Relaxed point defects in Ag2BeSiS4 (I-4)

Each is one defect in a periodic cell, named by the atoms that it adds and removes. Nearby atoms may have rearranged, and its site needn't be the most stable one. Unless it was free, the lattice is the bulk crystal's, which may come from another functional.

One interstitial H atom (Ag12Be6HS24Si6, charge +1), loosely relaxed in r2SCAN:
49
Lattice="-8.4421 2.814 -4.8256 -2.814 8.4421 4.8256 2.814 8.4421 -4.8256" pbc="T T T"
Ag -5.608 8.45 -7.209
S -7.033 6.713 -6
S -4.214 10.226 -6.01
S -7.039 12.333 -6.045
Be -5.691 11.207 -4.916
Be -5.645 5.656 -4.812
Ag -2.855 8.441 -4.817
S -4.665 12.814 -3.758
S -0.994 9.784 -3.726
S -6.684 15.498 -3.677
S -6.678 4.236 -3.641
S -4.576 7.047 -3.613
S 1.089 7.022 -3.639
S -6.677 9.885 -3.637
H -3.981 12.064 -2.829
Si -5.633 2.839 -2.417
Ag -2.806 5.63 -2.378
Ag -8.422 5.671 -2.433
Si 0.027 8.417 -2.441
Si -5.616 8.478 -2.431
Ag -8.459 11.278 -2.412
Si -5.691 14.198 -2.34
Ag -2.352 10.95 -1.992
S -1.389 1.802 -1.208
S -4.231 3.87 -1.175
S -7.033 7.448 -1.206
S -1.402 7.421 -1.205
S -9.859 9.52 -1.19
S -4.24 9.544 -1.162
S -7.041 13.053 -1.187
S -1.433 13.093 -1.222
S -4.206 15.171 -1.199
Ag -5.533 5.734 -0.111
Ag -0.008 0.041 -0.011
Be -2.792 2.835 -0.025
Ag -0.014 5.659 0.008
Be -8.44 8.495 -0.021
Be -2.798 8.471 -0.001
Ag -0.017 11.299 -0.039
Be -2.823 14.099 0.02
Ag -5.66 11.302 0.06
S -1.769 4.233 1.19
S -3.842 7.078 1.186
S -7.406 9.869 1.198
S -1.747 9.885 1.187
S -3.855 12.686 1.182
Si -2.796 5.661 2.386
Ag -5.602 8.502 2.39
Si -2.796 11.294 2.41

One interstitial H atom (Ag12Be6HS24Si6, charge -1), loosely relaxed in r2SCAN:
49
Lattice="-8.4421 2.814 -4.8256 -2.814 8.4421 4.8256 2.814 8.4421 -4.8256" pbc="T T T"
Ag -5.534 11.184 -9.524
Ag -5.754 8.347 -7.123
S -7.179 6.522 -6.151
S -4.234 10.211 -6.051
S -7.048 12.331 -5.998
Be -5.731 5.672 -4.942
Ag -8.37 8.326 -4.92
Ag -2.805 8.479 -4.814
Be -5.623 11.27 -4.847
Ag -8.423 14.151 -4.784
Be -0.034 11.256 -4.713
S -4.624 7.035 -3.708
S -6.673 9.839 -3.681
S -4.58 12.71 -3.663
S -6.635 4.249 -3.607
S 1.038 7.079 -3.596
S -6.651 15.549 -3.63
S -1.117 9.882 -3.522
Si -5.617 8.443 -2.454
Si -5.605 2.829 -2.407
Ag -2.894 5.639 -2.45
Ag -8.461 5.658 -2.436
Si -0.029 8.451 -2.37
Ag -8.388 11.254 -2.446
Si -5.624 14.119 -2.432
Ag -2.865 11.376 -2.323
Ag -2.783 17.038 -2.188
S -1.404 7.333 -1.182
S -7.022 7.415 -1.206
S -9.807 9.527 -1.176
S -4.193 9.458 -1.245
S -7.055 13.086 -1.245
S -4.217 15.168 -1.207
S -4.219 3.857 -1.136
S -1.4 13.105 -1.136
S -1.359 1.768 -0.838
Ag -5.629 11.31 -0.171
Ag -5.565 5.694 0.019
Be -2.75 8.437 -0.001
Be -8.397 8.483 0.011
Be -2.836 14.139 0.038
S -1.671 9.806 1.131
S -3.915 12.772 1.143
S -1.802 4.286 1.232
S -7.344 9.89 1.199
S -3.869 7.119 1.255
H -4.229 10.217 1.425
Si -3.195 10.97 2.164
Si -2.818 5.697 2.446

One interstitial H atom (Ag32Be16HS64Si16, atomic moments summing to 0.7 μB), loosely relaxed in r2SCAN:
129
Lattice="0 -11.2562 -9.6511 -11.2562 0 -9.6511 11.2562 0 -9.6511" pbc="T T T"
Si -2.803 -11.245 -26.529
S -1.401 -10.201 -25.304
Be 0.004 -5.635 -24.124
S 1.054 -9.857 -22.942
S -4.59 -9.85 -22.949
S -1.042 -7.046 -22.934
Si 0 -8.461 -21.714
Si 5.61 -8.448 -21.688
Ag 2.784 -5.615 -21.679
S -7.029 -9.489 -20.494
S -1.408 -9.527 -20.512
S 4.211 -9.503 -20.471
S -4.203 -7.41 -20.538
S 1.393 -7.414 -20.48
S -1.407 -3.847 -20.489
Ag -5.627 -11.254 -19.302
Be -2.801 -8.466 -19.325
Be 2.804 -8.452 -19.29
Be -8.43 -8.438 -19.305
Be 8.441 -8.441 -19.296
Ag 0.005 -5.624 -19.302
Ag 5.625 -5.628 -19.298
Be 2.81 -2.813 -19.29
Ag -5.478 -5.589 -19.153
S -1.765 -7.058 -18.152
S 1.753 -9.863 -18.109
S -9.472 -9.836 -18.102
S -3.876 -9.839 -18.101
S 7.396 -9.847 -18.102
S -7.383 -7.024 -18.116
S 3.854 -7.037 -18.113
S 1.76 -4.215 -18.098
S -1.727 -1.361 -18.116
H -4.318 -6.431 -17.951
S -3.837 -4.018 -18.043
Si -2.987 -5.723 -16.99
Si -2.822 -11.251 -16.892
Ag -0.005 -8.431 -16.906
Ag 5.622 -8.44 -16.894
Si -8.441 -5.632 -16.881
Si 2.808 -5.63 -16.889
Si 8.444 -5.629 -16.884
Si 2.814 -0.004 -16.881
Ag -5.612 -8.397 -16.817
Ag -0.063 -2.879 -16.84
S -7.033 -10.22 -15.662
S -1.398 -10.215 -15.678
S 4.22 -10.22 -15.677
S -9.845 -6.683 -15.665
S 1.402 -6.682 -15.673
S 7.034 -6.674 -15.665
S -1.481 -4.683 -15.741
S 4.217 -4.583 -15.67
S 1.394 -1.059 -15.684
S -7.029 -4.602 -15.65
S -4.19 -1.045 -15.638
S -4.198 -6.72 -15.491
Ag -8.435 -8.452 -14.487
Ag 2.813 -8.445 -14.495
Ag 8.436 -8.439 -14.479
Be -0.051 -5.637 -14.526
Be 5.622 -5.629 -14.478
Ag -2.773 -2.895 -14.539
Ag 2.791 -2.827 -14.487
Be -5.627 -0.005 -14.479
Be 0.002 -0.012 -14.476
Be 5.611 -0.021 -14.463
Ag -2.775 -8.524 -14.401
Be -5.651 -5.644 -14.416
S -4.617 -9.861 -13.267
S 1.05 -9.848 -13.288
S -1.047 -7.04 -13.276
S 4.568 -7.033 -13.29
S -10.209 -4.219 -13.286
S -4.591 -4.21 -13.273
S 1.018 -4.241 -13.314
S 6.683 -4.223 -13.289
S -6.679 -1.407 -13.284
S -1.052 -1.43 -13.3
S 4.565 -1.443 -13.271
S -6.714 -7.037 -13.236
Ag -2.79 -11.229 -12.09
Si 0.014 -8.436 -12.06
Si 5.621 -8.443 -12.079
Ag -2.821 -5.633 -12.071
Ag 2.802 -5.601 -12.083
Ag 8.46 -5.618 -12.072
Si -5.634 -2.809 -12.052
Si -0.003 -2.833 -12.076
Si 5.642 -2.83 -12.052
Ag -2.822 -0.026 -12.095
Ag 2.812 -0.006 -12.063
S 1.427 -1.809 -10.859
S 7.044 -1.738 -10.866
S -1.399 -9.478 -10.838
S -4.227 -7.4 -10.835
S 1.419 -7.39 -10.841
S -7.037 -3.857 -10.826
S -1.41 -3.865 -10.841
S 4.279 -3.925 -10.797
S -9.847 -1.767 -10.839
S -4.224 -1.766 -10.835
Ag 0.035 -11.225 -9.667
Ag 0.001 -5.629 -9.66
Be 2.83 -2.852 -9.653
Be 8.481 -2.731 -9.678
Ag 0.018 -0.036 -9.675
Be -2.816 -2.815 -9.649
Ag 5.634 -0.001 -9.643
S -1.766 -7.032 -8.459
S -3.861 -4.222 -8.454
S -7.396 -1.402 -8.459
S -1.773 -1.401 -8.464
S 3.849 -1.406 -8.477
S 1.765 -4.227 -8.447
Ag -0.001 -8.448 -7.244
Ag -5.63 -2.813 -7.242
Ag -0.009 -2.813 -7.244
Ag 5.557 -2.755 -7.168
Si 2.807 -0.007 -7.238
S -1.403 -4.586 -6.012
S 1.406 -1.056 -6.014
S -4.221 -1.045 -6.009
Ag -2.815 -2.813 -4.838
Ag 2.819 -2.816 -4.833
Be 0.004 -0.003 -4.826
S -1.046 -1.41 -3.639
Si 0.005 -2.809 -2.412
Ag 2.816 0 -2.417

One interstitial Zn atom (Ag12Be6S24Si6Zn, charge +2), relaxed in r2SCAN:
49
Lattice="-8.4421 2.814 -4.8256 -2.814 8.4421 4.8256 2.814 8.4421 -4.8256" pbc="T T T"
Ag -5.633 11.13 -9.547
Ag -5.64 8.419 -7.288
Si -2.957 11.248 -7.205
Ag -5.661 14.049 -7.224
S -7.027 6.708 -5.952
S -4.297 10.185 -5.986
S -7.055 12.313 -5.995
Be -5.642 16.789 -4.909
Be -5.646 5.636 -4.795
Ag -8.462 8.461 -4.78
Ag -2.871 8.469 -4.78
Be -5.676 11.26 -4.805
Be -0.02 11.241 -4.722
Ag -2.855 14.099 -4.71
S -6.727 4.195 -3.66
S -6.668 15.479 -3.653
S -4.572 6.99 -3.617
S 0.999 7 -3.617
S -6.671 9.818 -3.61
S -1.066 9.821 -3.64
S -4.583 12.64 -3.615
Zn -2.81 2.827 -2.891
Ag -2.71 5.757 -2.454
Si -5.613 8.396 -2.415
Si -0.002 8.446 -2.395
Ag -8.463 11.223 -2.395
Ag -2.803 11.229 -2.405
Si 0.001 14.039 -2.4
Si -5.628 14.074 -2.435
Ag -2.763 16.671 -2.375
S -1.424 1.766 -1.224
S -4.236 3.843 -1.232
S -7.026 7.345 -1.206
S -9.841 9.465 -1.188
S -4.221 9.467 -1.174
S -1.438 13.02 -1.197
S -7.086 13.087 -1.219
S -1.391 7.421 -1.144
S -4.291 15.124 -1.138
Ag -6.105 10.969 -0.636
Be -2.833 14.107 -0.068
Be -2.798 8.446 0.034
Ag -0.012 11.285 -0.006
S -1.767 4.204 1.194
S -3.826 6.994 1.165
S -1.722 9.84 1.215
S -3.84 12.579 1.194
S -7.433 9.805 1.295
Si -2.696 11.246 2.452

One interstitial Zn atom (Ag12Be6S24Si6Zn), loosely relaxed in r2SCAN:
49
Lattice="-8.4421 2.814 -4.8256 -2.814 8.4421 4.8256 2.814 8.4421 -4.8256" pbc="T T T"
Si -2.805 11.187 -7.272
Ag -6.154 8.68 -6.664
S -6.83 12.245 -6.236
S -4.18 10.123 -6.016
S -7.218 6.706 -5.517
Be -5.527 11.241 -4.866
Ag -2.905 14.055 -4.897
Ag -2.754 8.436 -4.768
Be -5.606 5.67 -4.738
Ag -8.272 12.986 -4.508
S -6.702 15.363 -3.817
S -6.631 4.133 -3.683
S 1.016 7.05 -3.737
S -1.002 9.902 -3.666
S -4.515 7.044 -3.564
S -6.6 9.89 -3.631
S -4.556 12.636 -3.609
Ag -8.348 5.722 -2.624
Si 0.012 8.459 -2.493
Si -5.654 14.072 -2.46
Ag -2.842 5.554 -2.372
Si -5.594 8.457 -2.394
Ag -2.784 11.202 -2.395
Si -0.061 14.082 -2.426
Ag -8.413 11.093 -2.322
S -1.338 2.006 -1.335
S -1.438 7.458 -1.274
S -4.256 15.219 -1.335
S -4.285 3.826 -1.182
S -7.064 7.431 -1.241
S -1.464 13.035 -1.186
S -7.089 13.082 -1.23
S -9.97 9.501 -1.121
S -4.243 9.524 -1.139
Ag -0.152 0.188 -0.128
Be -2.761 2.843 -0.098
Be -8.489 8.453 -0.055
Be -2.967 14.135 -0.097
Be -2.877 8.396 -0.013
Ag -5.713 11.294 0.028
Ag -0.149 5.897 0.148
Zn -0.652 12.544 1.019
S -3.946 6.972 1.127
S -3.948 12.756 1.11
S -1.819 4.26 1.202
S -7.4 9.768 1.18
S -1.893 9.619 1.351
Si -2.474 11.585 2.235
Ag -5.441 8.6 2.436

One interstitial Zn atom (Ag12Be6S24Si6Zn, charge -2), loosely relaxed in r2SCAN:
49
Lattice="-8.4421 2.814 -4.8256 -2.814 8.4421 4.8256 2.814 8.4421 -4.8256" pbc="T T T"
Si -2.726 11.199 -7.202
Ag -4.715 8.436 -6.713
S -6.974 12.289 -6.086
S -3.886 10.365 -5.63
Be -5.543 6.602 -5.465
S -7.521 6.301 -5.189
Ag 2.646 8.479 -4.811
Be -5.612 11.285 -4.831
Ag -2.63 8.26 -4.64
S -6.53 15.361 -4.023
S -6.603 3.93 -3.651
S -6.691 9.918 -3.66
S 0.95 6.933 -3.645
S -4.589 7.079 -3.625
S -0.985 9.866 -3.623
S -4.547 12.624 -3.585
Zn -9.47 15.797 -2.714
Ag -8.197 5.59 -2.584
Si -5.631 14.132 -2.568
Ag -2.745 5.636 -2.541
Si -5.593 8.524 -2.465
Si 0.027 8.416 -2.433
Ag -8.423 11.317 -2.361
Si -0.048 14.053 -2.44
Ag -2.757 11.21 -2.341
S -7.197 13.356 -1.365
S -1.47 1.806 -1.346
S -4.11 3.912 -1.253
S -7.015 7.467 -1.294
S -4.213 15.172 -1.343
S -1.456 7.423 -1.241
S -9.92 9.532 -1.227
S -4.273 9.543 -1.15
S -1.455 13.052 -1.175
Ag -5.736 5.558 -0.164
Ag -0.014 5.731 -0.171
Ag -6.089 11.359 -0.235
Be -2.759 2.823 -0.06
Be -8.431 8.498 -0.132
Be -3.013 14.017 -0.06
Be -2.878 8.416 0.006
Ag -0.125 11.156 0.006
S -4.156 12.558 0.888
S -3.923 6.93 1.078
S -7.368 9.73 1.212
S -1.855 9.732 1.193
S -1.805 4.193 1.265
Ag -5.501 8.442 2.331
Si -2.754 11.465 2.299

One interstitial Zn atom (Ag12Be6S24Si6Zn, charge -4), loosely relaxed in r2SCAN:
49
Lattice="-8.4421 2.814 -4.8256 -2.814 8.4421 4.8256 2.814 8.4421 -4.8256" pbc="T T T"
Ag -5.505 8.179 -7.003
Si -2.915 11.18 -7.023
Ag -5.655 14.376 -6.869
S -6.97 12.198 -6.037
S -7.23 6.699 -5.844
S -4.124 9.97 -5.735
Ag -2.086 7.967 -5.099
Be -5.58 11.177 -4.809
Be -5.868 16.901 -4.773
Ag -8.357 19.573 -4.768
Be -6.105 5.435 -4.502
Ag -7.989 13.866 -4.49
S -4.354 12.758 -4.122
S -0.931 9.774 -3.746
S -6.896 10.061 -3.568
S 1.143 6.859 -3.487
S -5.124 7.081 -3.492
S -6.43 15.417 -3.427
S -7.036 4.139 -3.138
Ag -2.705 6.435 -2.921
Ag -2.644 11.53 -2.667
Si 0.073 8.384 -2.456
Si -0.483 13.709 -2.516
Si -4.955 14.023 -2.468
Si -5.88 8.631 -2.346
Ag -9.001 11.036 -2.33
S -3.188 15.042 -1.724
S -4.288 9.861 -1.536
S -4.016 3.72 -1.395
S -1.288 1.641 -1.181
S -1.44 7.606 -1.192
S -10.179 9.214 -1.192
S -7.053 7.629 -0.902
S -7.783 12.721 -0.858
S -1.261 12.533 -0.77
Zn -6.017 14.053 -0.425
Be -2.927 8.887 -0.27
Be -2.652 2.729 -0.051
Ag -5.755 11.318 0.029
Be -2.643 13.879 -0.001
Ag -4.869 5.443 0.121
Ag -0.26 5.779 0.142
S -3.826 7.561 0.812
S -1.745 9.97 1.142
S -1.704 4.035 1.231
S -7.671 9.875 1.217
S -3.936 12.69 1.293
Ag -5.517 8.954 1.899
Si -2.818 11.269 2.418

One interstitial Zn atom (Ag12Be6S24Si6Zn, charge -3, atomic moments summing to 0.6 μB), loosely relaxed in r2SCAN:
49
Lattice="-8.4421 2.814 -4.8256 -2.814 8.4421 4.8256 2.814 8.4421 -4.8256" pbc="T T T"
Ag -5.687 14.048 -7.278
Ag -5.858 8.167 -7.22
Si -2.846 11.198 -7.145
S -4.285 10.08 -6.053
S -7.04 12.278 -6.12
S -7.069 6.316 -6.028
Be -5.685 11.181 -4.925
Be -5.59 5.591 -4.809
S 0.57 9.675 -4.778
Ag -2.643 8.587 -4.669
Be -0.55 11.279 -4.321
S -6.673 9.64 -3.816
S 1.152 6.932 -3.652
S -4.502 6.961 -3.66
S -4.657 12.725 -3.722
S -6.706 15.549 -3.695
S -6.594 4.18 -3.556
S -1.637 10.221 -2.934
Si 0.026 8.692 -2.838
Ag -8.27 11.227 -2.699
Ag -2.649 5.466 -2.643
Si -5.629 8.341 -2.471
Si -5.623 14.178 -2.469
Zn -1.398 3.224 -2.213
Ag -3.568 11.57 -1.787
S -1.32 7.397 -1.526
S -4.199 15.4 -1.446
S -9.583 9.508 -1.271
S -7.045 13.066 -1.316
S -1.344 13.279 -1.345
S -7.052 7.287 -1.247
S -4.404 9.301 -1.068
S -4.357 3.843 -1.05
Ag -0.418 5.244 -0.689
Ag 0.044 11.466 -0.267
Be -2.598 8.386 -0.244
Be -2.8 14.348 -0.236
Ag -11.113 11.235 -0.107
Be -8.354 8.417 -0.019
Ag -5.542 5.766 0.117
Ag -5.832 11.47 0.266
S -3.671 12.7 0.547
S -1.496 9.786 0.816
S -3.661 7.142 1.121
S -1.835 4.21 1.188
S -7.345 9.807 1.3
Ag -4.891 9.106 2.308
Si -2.639 5.745 2.38
Si -2.403 10.042 2.801

One interstitial Zn atom (Ag12Be6S24Si6Zn, charge -1, atomic moments summing to 0.6 μB), relaxed in r2SCAN:
49
Lattice="-8.4421 2.814 -4.8256 -2.814 8.4421 4.8256 2.814 8.4421 -4.8256" pbc="T T T"
Ag -5.734 8.516 -7.297
Si -2.87 11.291 -7.218
S -6.824 6.533 -6.167
S -6.965 12.214 -6.127
S -4.223 10.139 -6.04
Ag -8.124 14.262 -5.159
Be -5.627 11.203 -4.878
Be -5.529 5.664 -4.834
Ag -2.741 8.457 -4.793
Be -0.42 11.166 -4.528
S 0.999 7.104 -3.725
S -6.698 9.756 -3.74
S -4.622 12.72 -3.731
S -6.674 15.572 -3.655
S -6.647 4.321 -3.566
S -4.527 7.035 -3.627
S -1.351 9.848 -3.215
Ag -8.401 11.257 -2.619
Ag -8.548 5.72 -2.515
Si -5.649 8.406 -2.455
Si -5.645 14.12 -2.476
Si -0.059 8.369 -2.379
Si -0.043 14.137 -2.384
Zn -1.059 2.949 -2.291
Ag -2.995 5.541 -2.281
Ag -3.17 11.479 -2.1
S -7.006 13.027 -1.274
S -4.239 15.228 -1.323
S -1.325 7.144 -1.17
S -7.097 7.407 -1.24
S -4.241 9.359 -1.191
S -9.833 9.496 -1.21
S -1.466 13.13 -1.169
S -4.412 3.871 -1.022
S -1.992 1.631 -0.783
Ag -5.574 11.211 -0.156
Ag 0.048 0.18 -0.081
Ag 0.022 5.183 -0.101
Be -2.628 8.351 -0.1
Be -8.438 8.494 -0.021
Be -2.925 14.18 -0.035
Ag -5.617 5.838 0.059
S -1.505 9.935 0.585
S -4.147 12.903 0.997
S -7.433 9.973 1.114
S -1.965 4.214 1.204
S -3.797 7.172 1.222
Ag -5.685 8.536 2.283
Si -1.867 10.133 2.72

One interstitial Zn atom (Ag12Be6S24Si6Zn, charge +1, atomic moments summing to 0.6 μB), loosely relaxed in r2SCAN:
49
Lattice="-8.4421 2.814 -4.8256 -2.814 8.4421 4.8256 2.814 8.4421 -4.8256" pbc="T T T"
Ag -6.074 8.822 -6.723
S -6.89 12.254 -6.16
S -4.136 10.173 -5.978
S -7.13 6.616 -5.881
Be -5.613 5.593 -4.807
Ag -2.76 8.426 -4.755
Be -5.545 11.241 -4.846
Ag -8.149 13.323 -4.404
S -6.669 4.179 -3.661
S -4.574 7.027 -3.654
S 0.964 7.113 -3.718
S -6.645 9.859 -3.674
S -6.595 15.398 -3.733
S -1.085 9.926 -3.603
S -4.529 12.641 -3.63
Ag -8.414 5.693 -2.528
Si -5.611 2.786 -2.45
Ag -2.815 5.667 -2.393
Si -5.621 8.434 -2.442
Si -0.036 8.5 -2.442
Ag -8.441 11.161 -2.393
Ag -2.864 11.224 -2.367
Si -5.598 14.037 -2.428
S -7.047 7.398 -1.251
S -1.487 1.766 -1.195
S -4.236 3.871 -1.23
S -1.409 7.455 -1.186
S -9.91 9.481 -1.179
S -4.264 9.487 -1.176
S -7.056 13.016 -1.242
S -1.462 13.042 -1.24
S -4.256 15.147 -1.213
Ag -5.656 5.628 -0.064
Be -8.431 8.45 -0.08
Be -2.892 14.106 -0.051
Ag -0.021 0.046 -0.032
Be -2.861 2.842 -0.022
Ag -0.049 5.699 0.012
Be -2.874 8.433 -0.025
Ag -5.645 11.292 -0.002
Zn -0.574 12.853 0.97
S -3.905 7.025 1.147
S -7.4 9.829 1.14
S -1.799 4.24 1.164
S -3.88 12.687 1.195
S -1.87 9.809 1.257
Si -2.843 5.643 2.364
Ag -5.65 8.448 2.361
Si -2.888 11.268 2.449

One interstitial Cl atom (Ag12Be6ClS24Si6, charge -1), loosely relaxed in r2SCAN:
49
Lattice="-8.4421 2.814 -4.8256 -2.814 8.4421 4.8256 2.814 8.4421 -4.8256" pbc="T T T"
Cl -6.395 7.693 -7.442
S -4.129 10.176 -6.054
S -7.077 12.293 -6.039
S -7.62 6.211 -5.308
Ag -2.686 8.433 -4.945
Be -5.609 11.237 -4.906
Be -5.654 5.623 -4.835
Ag -2.899 14.088 -4.839
Be -0.122 11.257 -4.741
Ag 2.655 8.833 -4.601
S 0.655 7.383 -3.979
S -6.515 15.306 -4.032
S -4.532 7.049 -3.734
S -6.63 9.827 -3.715
S -4.584 12.581 -3.676
S -6.5 4.113 -3.598
S -1.262 10.014 -3.482
Ag -7.609 17.79 -3.513
Si -5.678 14.076 -2.556
Ag -8.461 5.513 -2.54
Si -5.578 8.422 -2.497
Ag -8.438 11.182 -2.5
Si -5.468 2.741 -2.389
Ag -2.823 5.672 -2.424
Si -0.133 8.531 -2.424
Ag -3.063 16.603 -2.445
Si -0.071 14.048 -2.345
Ag -2.992 11.356 -2.181
S -7.024 7.356 -1.377
S -7.195 13.073 -1.373
S -1.801 1.628 -1.258
S -4.196 3.914 -1.16
S -9.865 9.519 -1.195
S -4.383 14.934 -1.203
S -1.467 7.45 -1.148
S -4.3 9.455 -1.124
S -1.464 13.071 -1.082
Be -8.321 8.432 -0.135
Ag -5.584 11.517 -0.125
Ag -0.052 5.728 -0.019
Ag -0.159 11.137 -0.027
Be -2.895 8.443 0.089
Be -2.099 13.759 0.855
S -7.252 9.847 1.093
S -1.857 4.238 1.245
S -3.924 6.992 1.223
S -1.894 9.825 1.343
S -3.823 12.651 1.348
Si -3.033 11.128 2.633

One interstitial Cl atom (Ag12Be6ClS24Si6, charge +1), loosely relaxed in r2SCAN:
49
Lattice="-8.4421 2.814 -4.8256 -2.814 8.4421 4.8256 2.814 8.4421 -4.8256" pbc="T T T"
Ag -5.474 11.114 -9.369
Ag -5.537 8.626 -7.352
Ag -5.6 14.095 -7.191
S -6.909 6.861 -6.026
S -4.164 10.273 -6
S -7.017 12.34 -6.006
Ag -2.795 13.84 -4.919
Be -5.584 5.704 -4.823
Ag -2.784 8.521 -4.787
Be -5.624 11.279 -4.832
Be 0.005 11.405 -4.681
S 0.997 7.096 -3.669
S -6.649 9.849 -3.662
S -6.726 15.479 -3.695
S -6.627 4.314 -3.587
S -4.527 7.076 -3.617
S -1.013 9.921 -3.636
S -4.619 12.683 -3.626
Ag -3.435 16.066 -3.352
Ag -8.408 11.24 -2.458
Si -5.586 2.848 -2.429
Ag -2.724 5.729 -2.414
Si -5.592 8.479 -2.42
Si 0.016 8.509 -2.41
Ag -2.814 11.298 -2.433
Si -5.707 14.079 -2.422
S -4.074 3.852 -1.281
S -7.015 7.433 -1.186
S -1.384 7.482 -1.181
S -4.214 9.549 -1.187
S -9.88 9.563 -1.235
S -7.101 13.034 -1.211
S -1.439 13.085 -1.213
S -4.323 15.135 -1.185
S -0.976 2.075 -0.844
Be -8.533 8.46 -0.078
Ag -5.629 11.332 -0.078
Ag -0.039 5.694 0.019
Be -2.82 8.501 -0.021
Ag -0.066 11.274 -0.037
Be -2.842 14.122 -0.046
S -3.81 6.964 1.026
S -7.496 9.923 1.034
S -1.759 9.875 1.234
S -3.837 12.693 1.175
S -1.718 4.28 1.284
Si -2.844 5.691 2.406
Si -2.613 11.443 2.361
Cl -5.119 9.504 2.805

One interstitial Cl atom (Ag12Be6ClS24Si6, atomic moments summing to 0.8 μB), loosely relaxed in r2SCAN:
49
Lattice="-8.4421 2.814 -4.8256 -2.814 8.4421 4.8256 2.814 8.4421 -4.8256" pbc="T T T"
Ag -5.52 11.182 -9.469
Ag -5.497 8.684 -7.398
S -6.8 6.916 -6.102
S -4.162 10.286 -6.001
S -7.015 12.344 -6.013
Ag -2.805 13.791 -4.92
Be -5.587 5.733 -4.831
Ag -2.763 8.525 -4.812
Be -5.639 11.272 -4.838
S 0.993 7.102 -3.677
S -6.667 9.852 -3.653
S -6.722 15.455 -3.71
S -6.626 4.355 -3.564
S -4.519 7.098 -3.61
S -1.015 9.919 -3.634
S -4.631 12.663 -3.621
Ag -3.465 16.046 -3.384
Si -5.593 2.861 -2.453
Ag -8.433 11.267 -2.458
Ag -8.432 5.693 -2.376
Ag -2.74 5.737 -2.385
Si -5.591 8.496 -2.413
Si 0.013 8.508 -2.415
Ag -2.799 11.299 -2.434
Si -5.713 14.064 -2.412
S -4.065 3.818 -1.294
S -7.012 7.447 -1.176
S -1.365 7.487 -1.157
S -9.913 9.559 -1.25
S -4.208 9.56 -1.187
S -7.088 13.018 -1.182
S -1.461 13.088 -1.197
S -4.33 15.109 -1.181
S -0.822 2.228 -0.626
Be -8.56 8.467 -0.089
Ag -0.017 5.615 0.01
Be -2.825 8.508 0.006
Ag -5.596 11.306 0.03
Ag -0.091 11.257 -0.031
Be -2.859 14.104 -0.008
Be -2.735 2.869 0.051
S -3.81 6.909 0.949
S -7.577 9.969 0.971
S -3.839 12.693 1.238
S -1.767 4.279 1.294
S -1.787 9.889 1.255
Si -2.884 5.693 2.393
Si -2.64 11.427 2.47
Cl -5.075 9.362 2.687

One interstitial Ni atom (Ag12Be6NiS24Si6, charge +2, atomic moments summing to 1.8 μB), loosely relaxed in r2SCAN:
49
Lattice="-8.4421 2.814 -4.8256 -2.814 8.4421 4.8256 2.814 8.4421 -4.8256" pbc="T T T"
Ag -5.627 11.224 -9.571
Ag -5.165 8.859 -7.574
S -7.095 6.678 -6.173
S -4.122 10.321 -5.956
S -7.03 12.265 -6.035
Be -5.612 5.639 -4.885
Ag -2.838 14.009 -4.862
Ag -8.464 8.344 -4.778
Ag -2.858 8.479 -4.754
Be -0.035 11.236 -4.786
Be -5.641 11.253 -4.804
Ag -8.482 13.8 -4.648
S -6.722 15.404 -3.758
S -6.657 4.236 -3.688
S -4.592 7.018 -3.686
S 0.989 6.959 -3.653
S -6.678 9.793 -3.693
S -1.061 9.801 -3.596
S -4.584 12.655 -3.618
Ag -2.808 5.632 -2.478
Si -5.565 2.873 -2.444
Ag -8.406 5.582 -2.425
Si -5.643 8.401 -2.445
Ag -8.39 11.186 -2.441
Ag -2.855 11.208 -2.387
Si -5.666 14.048 -2.439
Si -0.058 8.403 -2.346
S -4.151 3.891 -1.219
S -1.424 7.307 -1.159
S -7.035 7.36 -1.211
S -4.236 9.425 -1.198
S -9.86 9.494 -1.174
S -7.062 13.003 -1.226
S -4.325 15.196 -1.245
S -1.475 1.669 -1.115
S -1.449 13.007 -1.141
Be -2.944 14.155 -0.189
Be -8.422 8.433 -0.063
Ag -5.675 11.21 -0.104
Be -2.881 8.33 -0.021
S -3.848 12.569 1.143
S -3.915 6.951 1.204
S -1.849 9.714 1.24
S -7.411 9.842 1.169
Ni -1.464 13.017 1.236
S -1.781 4.16 1.255
Ag -5.645 8.445 2.339
Si -2.79 5.622 2.419
Si -2.929 11.104 2.452

One interstitial Ni atom (Ag12Be6NiS24Si6, charge +4, atomic moments summing to 3.3 μB), relaxed in r2SCAN:
49
Lattice="-8.4421 2.814 -4.8256 -2.814 8.4421 4.8256 2.814 8.4421 -4.8256" pbc="T T T"
Ag -5.638 8.442 -7.344
Si -2.95 11.244 -7.239
Ag -5.685 14.065 -7.232
S -7.01 6.708 -5.998
S -4.29 10.155 -6.015
S -7.062 12.323 -5.988
Be -5.649 5.608 -4.81
Ag -8.456 8.419 -4.773
Ag -2.839 8.476 -4.808
Be -5.659 11.243 -4.823
Ag -8.431 14.108 -4.796
Ag -2.833 14.083 -4.78
Be -0.03 11.233 -4.722
S -4.563 6.994 -3.671
S -6.65 15.507 -3.685
S -6.77 4.216 -3.649
S 1.019 7.033 -3.627
S -6.681 9.806 -3.647
S -1.097 9.825 -3.609
S -4.569 12.657 -3.64
Ni -2.838 2.84 -2.881
Si -5.614 8.384 -2.452
Si -5.63 14.103 -2.45
Ag -2.85 16.779 -2.46
Ag -2.776 5.742 -2.432
Si -0.011 8.434 -2.384
Ag -8.423 11.231 -2.415
Ag -2.826 11.281 -2.385
Si -0.008 14.055 -2.382
S -1.471 1.784 -1.262
S -4.222 3.826 -1.252
S -7.074 13.053 -1.254
S -7.018 7.337 -1.228
S -4.155 9.391 -1.234
S -9.837 9.494 -1.202
S -1.433 13.005 -1.159
S -4.271 15.145 -1.168
S -1.375 7.356 -1.133
Ag -5.478 11.322 -0.692
Be -8.407 8.405 -0.089
Be -2.838 14.129 -0.046
Ag -0.04 16.826 0.004
Be -2.776 8.392 0.06
S -1.768 4.203 1.211
S -3.865 6.987 1.187
S -1.715 9.83 1.203
S -7.383 9.933 1.189
S -3.878 12.582 1.213
Si -2.712 11.233 2.443
